Relaxed structures: Pm-3n Nb3Sn(100) on Pm-3m CsCl(110)

5 cells of Nb3Sn(100) on 6 of CsCl(110), with [02-1] along [1-10]; the film is strained by +3.8% and −2.2% in the plane and −0.4% along its normal. The learned potential PET-MAD placed the film on the substrate, for up to three pairs of terminations. DFT then relaxed up to 6 Å on each side of the interface, with the rest of the substrate held and the rest of the film rigid, and the same atoms of each slab alone.

The interface (42 Cl, 42 Cs, 75 Nb and 25 Sn atoms), relaxed in r2SCAN+rVV10:
184
Lattice="0 11.5753 0 -12.2774 0 0 0 0 46.08" pbc="T T F"
Cs -12.274 0 6.63
Cs -8.181 0 6.63
Cs -4.089 0 6.63
Cs -12.274 5.787 6.63
Cs -8.181 5.787 6.63
Cs -4.089 5.787 6.63
Cl -10.231 2.89 6.651
Cl -6.138 2.89 6.651
Cl -2.046 2.89 6.651
Cl -10.231 8.677 6.651
Cl -6.138 8.677 6.651
Cl -2.046 8.677 6.651
Cl -10.234 0.001 9.496
Cl -6.141 0.001 9.496
Cl -2.049 0.001 9.496
Cs -12.27 2.9 9.518
Cs -8.177 2.9 9.518
Cs -4.085 2.9 9.518
Cl -10.234 5.788 9.496
Cl -6.141 5.788 9.496
Cl -2.049 5.788 9.496
Cs -12.27 8.688 9.518
Cs -8.177 8.688 9.518
Cs -4.085 8.688 9.518
Cs -8.185 0 12.429
Cs -4.093 0 12.429
Cs 0 0 12.429
Cl -10.231 2.894 12.429
Cl -6.139 2.894 12.429
Cl -2.046 2.894 12.429
Cs -8.185 5.788 12.429
Cs -4.093 5.788 12.429
Cs 0 5.788 12.429
Cl -10.231 8.681 12.429
Cl -6.139 8.681 12.429
Cl -2.046 8.681 12.429
Cl -10.231 0 15.323
Cl -6.139 0 15.323
Cl -2.046 0 15.323
Cs -8.185 2.894 15.323
Cs -4.093 2.894 15.323
Cs 0 2.894 15.323
Cl -10.231 5.788 15.323
Cl -6.139 5.788 15.323
Cl -2.046 5.788 15.323
Cs -8.185 8.681 15.323
Cs -4.093 8.681 15.323
Cs 0 8.681 15.323
Cs -8.185 0 18.217
Cs -4.093 0 18.217
Cs 0 0 18.217
Cl -10.231 2.894 18.217
Cl -6.139 2.894 18.217
Cl -2.046 2.894 18.217
Cs -8.185 5.788 18.217
Cs -4.093 5.788 18.217
Cs 0 5.788 18.217
Cl -10.231 8.681 18.217
Cl -6.139 8.681 18.217
Cl -2.046 8.681 18.217
Cs -0.029 2.91 21.041
Cl -2.081 5.862 21.05
Cs -8.223 8.657 21.044
Cl -10.174 0.067 21.147
Cl -2.03 0.061 21.052
Cs -8.134 2.8 21.091
Cl -10.212 5.629 21.145
Cs -0.027 8.692 21.102
Cs -4.057 8.753 21.075
Cs -4.022 2.947 21.182
Cl -6.187 5.777 21.3
Cl -6.101 0.003 21.375
Cl -10.136 8.52 23.704
Cl -1.847 3.139 23.762
Cl -2.21 8.905 23.806
Cs -12.102 11.416 24.096
Cs -8.403 5.46 24.17
Cs -4.107 5.962 24.215
Cs -0.225 6.164 24.273
Cs -3.693 0.461 24.423
Cs -7.851 10.89 24.515
Cl -5.786 3.142 25.118
Cl -9.48 1.873 25.613
Cl -6.666 8.044 25.572
Sn -0.728 2.554 27.581
Sn -3.108 7.141 27.647
Sn -10.557 9.534 27.608
Sn -5.623 0.19 27.735
Nb -5.583 3.192 27.691
Nb -10.53 0.897 27.838
Sn -8.118 4.905 27.795
Nb -8.088 7.832 27.846
Nb -5.594 8.81 27.836
Nb -8.042 1.972 27.88
Nb -3.159 4.226 27.952
Nb -0.656 5.456 27.978
Nb -10.577 6.62 27.994
Nb -3.158 10.041 27.983
Nb -0.699 11.24 27.996
Nb -3.178 1.38 28.89
Nb -5.616 6.002 28.949
Nb -0.704 8.343 28.919
Nb -8.095 10.646 28.901
Nb -10.566 3.711 28.981
Nb -0.062 1.39 30.328
Nb -1.396 3.695 30.327
Nb -9.883 8.347 30.32
Nb -3.821 8.332 30.331
Sn -9.316 1.377 30.404
Nb -6.286 1.383 30.359
Nb -7.435 3.698 30.376
Sn -4.438 3.684 30.409
Nb -8.738 6.03 30.408
Nb -2.536 6.001 30.359
Sn -6.852 8.338 30.401
Nb -11.212 10.647 30.358
Nb -4.97 10.65 30.377
Sn -11.774 6.015 30.481
Sn -1.955 10.657 30.467
Nb -3.181 1.397 31.688
Nb -10.524 3.698 31.702
Nb -5.628 6.018 31.689
Nb -0.713 8.342 31.701
Nb -8.078 10.655 31.678
Sn -5.627 0.232 32.997
Nb -10.552 0.843 32.995
Nb -8.07 1.935 32.996
Sn -0.716 2.547 32.997
Nb -5.641 3.158 32.995
Nb -3.159 4.25 32.996
Sn -8.083 4.862 32.997
Nb -0.73 5.473 32.995
Nb -10.525 6.565 32.996
Sn -3.172 7.177 32.997
Nb -8.096 7.789 32.995
Nb -5.614 8.88 32.996
Sn -10.538 9.492 32.997
Nb -3.185 10.104 32.995
Nb -0.703 11.195 32.996
Nb -3.172 1.389 34.297
Nb -10.539 3.704 34.297
Nb -5.628 6.019 34.297
Nb -0.717 8.334 34.297
Nb -8.083 10.649 34.297
Sn -9.311 1.388 35.554
Sn -4.4 3.703 35.554
Sn -11.766 6.018 35.554
Sn -6.855 8.333 35.554
Sn -1.944 10.648 35.554
Nb -6.272 1.393 35.685
Nb -0.078 1.388 35.686
Nb -7.445 3.703 35.686
Nb -1.361 3.708 35.685
Nb -8.727 6.023 35.685
Nb -2.534 6.018 35.686
Nb -9.9 8.333 35.686
Nb -3.816 8.338 35.685
Nb -4.989 10.648 35.686
Nb -11.183 10.653 35.685
Nb -3.175 1.39 36.999
Nb -10.542 3.705 36.999
Nb -5.631 6.02 36.999
Nb -0.72 8.335 36.999
Nb -8.086 10.65 36.999
Nb -10.49 0.879 38.146
Nb -8.136 1.905 38.148
Nb -5.579 3.194 38.146
Nb -3.225 4.22 38.148
Nb -0.668 5.509 38.146
Nb -10.592 6.535 38.148
Nb -8.034 7.824 38.146
Nb -5.681 8.85 38.148
Nb -3.124 10.139 38.146
Nb -0.77 11.165 38.148
Sn -5.63 0.233 38.477
Sn -0.719 2.548 38.477
Sn -8.086 4.863 38.477
Sn -3.175 7.178 38.477
Sn -10.541 9.493 38.477
Nb -3.178 1.397 39.405
Nb -10.544 3.712 39.405
Nb -5.633 6.027 39.405
Nb -0.722 8.342 39.405
Nb -8.089 10.657 39.405

The strained slab of Pm-3n Nb3Sn(100) alone (75 Nb and 25 Sn atoms), relaxed in r2SCAN+rVV10:
100
Lattice="0 11.5753 0 -12.2774 0 0 0 0 25.6" pbc="T T F"
Sn -5.622 0.24 6.911
Sn -0.711 2.555 6.912
Sn -8.077 4.869 6.912
Sn -3.166 7.184 6.911
Sn -10.533 9.499 6.911
Nb -10.505 0.856 7.219
Nb -8.103 1.939 7.225
Nb -5.59 3.172 7.218
Nb -3.197 4.252 7.221
Nb -0.683 5.486 7.221
Nb -10.562 6.567 7.22
Nb -8.054 7.8 7.224
Nb -5.646 8.884 7.222
Nb -3.144 10.115 7.223
Nb -0.732 11.2 7.226
Nb -3.167 1.397 8.205
Nb -10.534 3.713 8.206
Nb -5.623 6.028 8.206
Nb -0.712 8.343 8.205
Nb -8.079 10.658 8.205
Nb -6.283 1.399 9.631
Nb -0.053 1.4 9.634
Nb -7.419 3.715 9.634
Nb -1.372 3.714 9.631
Nb -8.738 6.028 9.631
Nb -2.508 6.03 9.634
Nb -9.874 8.345 9.634
Nb -3.827 8.343 9.631
Nb -11.194 10.659 9.631
Nb -4.964 10.66 9.634
Sn -9.308 1.399 9.739
Sn -4.396 3.714 9.739
Sn -11.762 6.03 9.739
Sn -6.851 8.345 9.739
Sn -1.941 10.659 9.739
Nb -3.167 1.399 10.987
Nb -10.534 3.715 10.987
Nb -5.623 6.03 10.987
Nb -0.712 8.345 10.987
Nb -8.078 10.66 10.987
Sn -5.624 0.244 12.283
Nb -10.548 0.855 12.281
Nb -8.066 1.946 12.282
Sn -0.713 2.559 12.283
Nb -5.638 3.17 12.281
Nb -3.155 4.261 12.282
Sn -8.079 4.874 12.283
Nb -0.727 5.485 12.281
Nb -10.522 6.576 12.282
Sn -3.168 7.189 12.283
Nb -8.093 7.8 12.281
Nb -5.611 8.891 12.282
Sn -10.535 9.504 12.283
Nb -3.182 10.115 12.281
Nb -0.7 11.207 12.282
Nb -3.169 1.401 13.583
Nb -10.535 3.716 13.583
Nb -5.624 6.031 13.583
Nb -0.713 8.346 13.583
Nb -8.08 10.661 13.583
Sn -9.308 1.399 14.84
Sn -4.397 3.714 14.84
Sn -11.763 6.029 14.84
Sn -6.852 8.344 14.84
Sn -1.941 10.659 14.84
Nb -6.269 1.405 14.971
Nb -0.075 1.399 14.972
Nb -7.441 3.714 14.972
Nb -1.358 3.72 14.971
Nb -8.724 6.035 14.971
Nb -2.531 6.029 14.972
Nb -9.897 8.344 14.972
Nb -3.813 8.35 14.971
Nb -11.18 10.665 14.971
Nb -4.986 10.659 14.972
Nb -3.172 1.401 16.285
Nb -10.538 3.716 16.285
Nb -5.627 6.032 16.285
Nb -0.716 8.347 16.285
Nb -8.083 10.662 16.285
Nb -10.487 0.891 17.431
Nb -8.133 1.917 17.434
Nb -5.576 3.206 17.431
Nb -3.222 4.232 17.434
Nb -0.665 5.521 17.431
Nb -10.589 6.547 17.434
Nb -8.031 7.836 17.431
Nb -5.678 8.862 17.434
Nb -3.12 10.151 17.431
Nb -0.767 11.177 17.434
Sn -5.627 0.245 17.763
Sn -0.716 2.56 17.763
Sn -8.083 4.875 17.763
Sn -3.172 7.19 17.763
Sn -10.538 9.505 17.763
Nb -3.174 1.409 18.691
Nb -10.541 3.724 18.691
Nb -5.63 6.039 18.691
Nb -0.719 8.354 18.691
Nb -8.085 10.669 18.691

The interface (42 Cl, 42 Cs, 75 Nb and 25 Sn atoms), relaxed in r2SCAN+rVV10:
184
Lattice="0 11.5753 0 -12.2774 0 0 0 0 46.08" pbc="T T F"
Cs -12.274 0 7.067
Cs -8.181 0 7.067
Cs -4.089 0 7.067
Cl -10.231 2.89 7.088
Cl -6.138 2.89 7.088
Cl -2.046 2.89 7.088
Cs -12.274 5.787 7.067
Cs -8.181 5.787 7.067
Cs -4.089 5.787 7.067
Cl -10.231 8.677 7.088
Cl -6.138 8.677 7.088
Cl -2.046 8.677 7.088
Cl -10.234 0.001 9.934
Cl -6.141 0.001 9.934
Cl -2.049 0.001 9.934
Cl -10.234 5.788 9.934
Cl -6.141 5.788 9.934
Cl -2.049 5.788 9.934
Cs -12.27 2.9 9.955
Cs -8.177 2.9 9.955
Cs -4.085 2.9 9.955
Cs -12.27 8.688 9.955
Cs -8.177 8.688 9.955
Cs -4.085 8.688 9.955
Cs -8.185 0 12.866
Cs -4.093 0 12.866
Cs 0 0 12.866
Cl -10.231 2.894 12.866
Cl -6.139 2.894 12.866
Cl -2.046 2.894 12.866
Cs -8.185 5.788 12.866
Cs -4.093 5.788 12.866
Cs 0 5.788 12.866
Cl -10.231 8.681 12.866
Cl -6.139 8.681 12.866
Cl -2.046 8.681 12.866
Cl -10.231 0 15.76
Cl -6.139 0 15.76
Cl -2.046 0 15.76
Cs -8.185 2.894 15.76
Cs -4.093 2.894 15.76
Cs 0 2.894 15.76
Cl -10.231 5.788 15.76
Cl -6.139 5.788 15.76
Cl -2.046 5.788 15.76
Cs -8.185 8.681 15.76
Cs -4.093 8.681 15.76
Cs 0 8.681 15.76
Cs -8.185 0 18.654
Cs -4.093 0 18.654
Cs 0 0 18.654
Cl -10.231 2.894 18.654
Cl -6.139 2.894 18.654
Cl -2.046 2.894 18.654
Cs -8.185 5.788 18.654
Cs -4.093 5.788 18.654
Cs 0 5.788 18.654
Cl -10.231 8.681 18.654
Cl -6.139 8.681 18.654
Cl -2.046 8.681 18.654
Cs -4.085 8.8 21.403
Cl -10.089 0.032 21.533
Cs -8.159 3.015 21.469
Cl -10.269 5.718 21.542
Cs -0.022 8.554 21.475
Cl -2.009 11.572 21.455
Cl -6.099 0.082 21.594
Cs -12.271 2.809 21.567
Cl -2.122 5.73 21.569
Cl -6.17 5.893 21.579
Cs -8.262 8.686 21.59
Cs -4.021 2.892 21.696
Cl -2.012 8.776 24.098
Cs -11.915 11.188 24.325
Cs -7.856 0.644 24.485
Cl -10.268 2.88 24.496
Cs -4.303 6.6 24.477
Cl -1.769 2.158 24.642
Cs -0.478 5.355 24.629
Cs -8.335 5.78 24.572
Cl -10.671 8.118 24.557
Cl -5.736 3.507 24.705
Cl -6.743 9.035 24.653
Cs -4.059 11.366 24.665
Nb -1.191 1.156 27.08
Nb -10.521 2.496 27.119
Nb -5.326 4.493 27.087
Nb -11.202 7.905 27.055
Nb -7.185 9.555 27.203
Sn -0.954 9.806 28.145
Sn -8.31 0.536 28.247
Sn -10.747 5.215 28.215
Sn -3.389 2.741 28.271
Sn -5.779 7.282 28.255
Nb -5.331 0.29 28.498
Nb -7.684 5.039 28.53
Nb -1.611 5.256 28.529
Nb -2.743 7.412 28.55
Nb -8.823 7.487 28.499
Nb -10.034 9.707 28.504
Nb -4.081 9.73 28.519
Nb -11.314 0.456 28.593
Nb -6.398 2.781 28.607
Nb -0.35 2.94 28.682
Nb -2.18 0.471 29.606
Nb -9.558 2.857 29.627
Nb -12.058 7.465 29.613
Nb -4.549 5.075 29.673
Nb -6.947 9.718 29.722
Nb -7.038 1.009 31.007
Nb -4.609 2.277 31.016
Nb -2.17 3.331 31.012
Nb -11.961 4.632 31.01
Nb -9.53 5.672 30.999
Nb -7.058 6.873 31
Nb -4.601 7.97 30.977
Nb -2.119 9.232 30.959
Nb -11.97 10.282 30.985
Nb -9.508 11.565 31.005
Sn -11.973 1.653 31.122
Sn -7.067 3.967 31.107
Sn -2.163 6.287 31.119
Sn -9.508 8.594 31.087
Sn -4.562 10.916 31.1
Nb -2.126 0.508 32.314
Nb -9.533 2.805 32.322
Nb -4.61 5.111 32.339
Nb -11.962 7.449 32.311
Nb -7.047 9.766 32.334
Nb -11.314 0.501 33.667
Sn -8.275 0.499 33.665
Nb -5.24 0.501 33.667
Nb -6.403 2.816 33.667
Sn -3.364 2.814 33.665
Nb -0.329 2.816 33.667
Sn -10.731 5.129 33.665
Nb -7.696 5.131 33.667
Nb -1.492 5.131 33.667
Nb -8.859 7.446 33.667
Sn -5.82 7.444 33.665
Nb -2.784 7.447 33.667
Nb -10.151 9.761 33.667
Nb -3.948 9.761 33.667
Sn -0.909 9.759 33.665
Nb -2.14 0.498 35.017
Nb -9.507 2.813 35.017
Nb -4.596 5.128 35.017
Nb -11.962 7.444 35.017
Nb -7.051 9.759 35.017
Sn -11.963 1.656 36.193
Sn -7.052 3.971 36.193
Sn -2.141 6.286 36.193
Sn -9.508 8.601 36.193
Sn -4.597 10.916 36.193
Nb -7.038 1.051 36.347
Nb -4.613 2.266 36.332
Nb -2.127 3.366 36.347
Nb -11.979 4.581 36.332
Nb -9.493 5.681 36.347
Nb -7.068 6.896 36.332
Nb -4.582 7.996 36.347
Nb -2.157 9.211 36.332
Nb -11.949 10.311 36.347
Nb -9.524 11.527 36.332
Nb -2.146 0.498 37.705
Nb -9.513 2.813 37.705
Nb -4.602 5.128 37.705
Nb -11.968 7.443 37.705
Nb -7.057 9.758 37.705
Nb -5.18 0.439 38.717
Nb -11.431 0.552 38.729
Nb -0.269 2.755 38.717
Nb -6.519 2.867 38.729
Nb -7.635 5.07 38.717
Nb -1.608 5.182 38.729
Nb -2.724 7.385 38.717
Nb -8.975 7.497 38.729
Nb -10.091 9.7 38.717
Nb -4.064 9.812 38.729
Sn -8.294 0.491 39.032
Sn -3.384 2.806 39.032
Sn -10.75 5.121 39.032
Sn -5.839 7.436 39.032
Sn -0.928 9.752 39.032

The strained slab of Pm-3n Nb3Sn(100) alone (75 Nb and 25 Sn atoms), relaxed in r2SCAN+rVV10:
100
Lattice="0 11.5753 0 -12.2774 0 0 0 0 25.6" pbc="T T F"
Nb -2.756 0.246 6.862
Nb -8.515 3.334 6.873
Nb -5.55 4.71 6.87
Nb -11.476 7.742 6.88
Nb -6.687 10.005 6.924
Sn -8.36 0.56 7.902
Sn -3.343 2.908 7.899
Sn -10.687 5.161 7.914
Sn -5.753 7.46 7.888
Sn -0.918 9.829 7.931
Nb -8.904 7.628 8.108
Nb -5.156 0.462 8.181
Nb -11.404 0.644 8.209
Nb -0.315 2.821 8.23
Nb -1.433 5.261 8.207
Nb -2.664 7.415 8.215
Nb -10.197 9.799 8.191
Nb -3.945 9.793 8.217
Nb -6.402 2.803 8.376
Nb -7.68 5.257 8.389
Nb -2.119 0.575 9.319
Nb -9.572 2.84 9.303
Nb -4.5 5.21 9.295
Nb -11.938 7.5 9.335
Nb -7.048 9.795 9.323
Nb -9.512 0.037 10.705
Nb -7.067 1.081 10.696
Nb -4.565 2.344 10.682
Nb -2.138 3.413 10.668
Nb -11.946 4.639 10.657
Nb -9.502 5.728 10.687
Nb -7 6.967 10.7
Nb -4.562 8.018 10.693
Nb -2.128 9.286 10.688
Nb -11.944 10.346 10.675
Sn -11.967 1.711 10.801
Sn -2.103 6.344 10.794
Sn -9.494 8.655 10.753
Sn -4.577 10.971 10.775
Sn -7.032 4.031 10.85
Nb -2.162 0.543 12.033
Nb -9.479 2.872 12.021
Nb -4.587 5.193 12.024
Nb -11.916 7.517 12.038
Nb -7.031 9.824 12.01
Nb -11.301 0.559 13.353
Sn -8.262 0.557 13.351
Nb -5.227 0.559 13.353
Nb -6.39 2.874 13.353
Sn -3.351 2.872 13.351
Nb -0.316 2.874 13.353
Sn -10.717 5.187 13.351
Nb -7.682 5.189 13.353
Nb -1.479 5.189 13.353
Nb -8.845 7.504 13.353
Sn -5.806 7.502 13.351
Nb -2.771 7.504 13.353
Nb -10.137 9.819 13.353
Nb -3.934 9.819 13.353
Sn -0.895 9.817 13.351
Nb -2.127 0.556 14.703
Nb -9.493 2.871 14.703
Nb -4.582 5.186 14.703
Nb -11.949 7.502 14.703
Nb -7.038 9.817 14.703
Sn -11.95 1.714 15.879
Sn -7.039 4.029 15.879
Sn -2.128 6.344 15.879
Sn -9.494 8.659 15.879
Sn -4.583 10.974 15.879
Nb -9.51 0.009 16.018
Nb -7.024 1.109 16.033
Nb -4.599 2.324 16.018
Nb -2.113 3.424 16.033
Nb -11.966 4.639 16.018
Nb -9.48 5.739 16.033
Nb -7.055 6.954 16.018
Nb -4.569 8.054 16.033
Nb -2.144 9.269 16.018
Nb -11.935 10.369 16.033
Nb -2.133 0.556 17.391
Nb -9.499 2.871 17.391
Nb -4.588 5.186 17.391
Nb -11.955 7.501 17.391
Nb -7.044 9.816 17.391
Nb -5.166 0.497 18.403
Nb -11.417 0.61 18.414
Nb -0.255 2.812 18.403
Nb -6.506 2.925 18.414
Nb -7.622 5.128 18.403
Nb -1.595 5.24 18.414
Nb -2.711 7.442 18.403
Nb -8.962 7.555 18.414
Nb -10.077 9.758 18.403
Nb -4.051 9.87 18.414
Sn -8.281 0.549 18.718
Sn -3.37 2.864 18.718
Sn -10.737 5.179 18.718
Sn -5.826 7.494 18.718
Sn -0.915 9.809 18.718
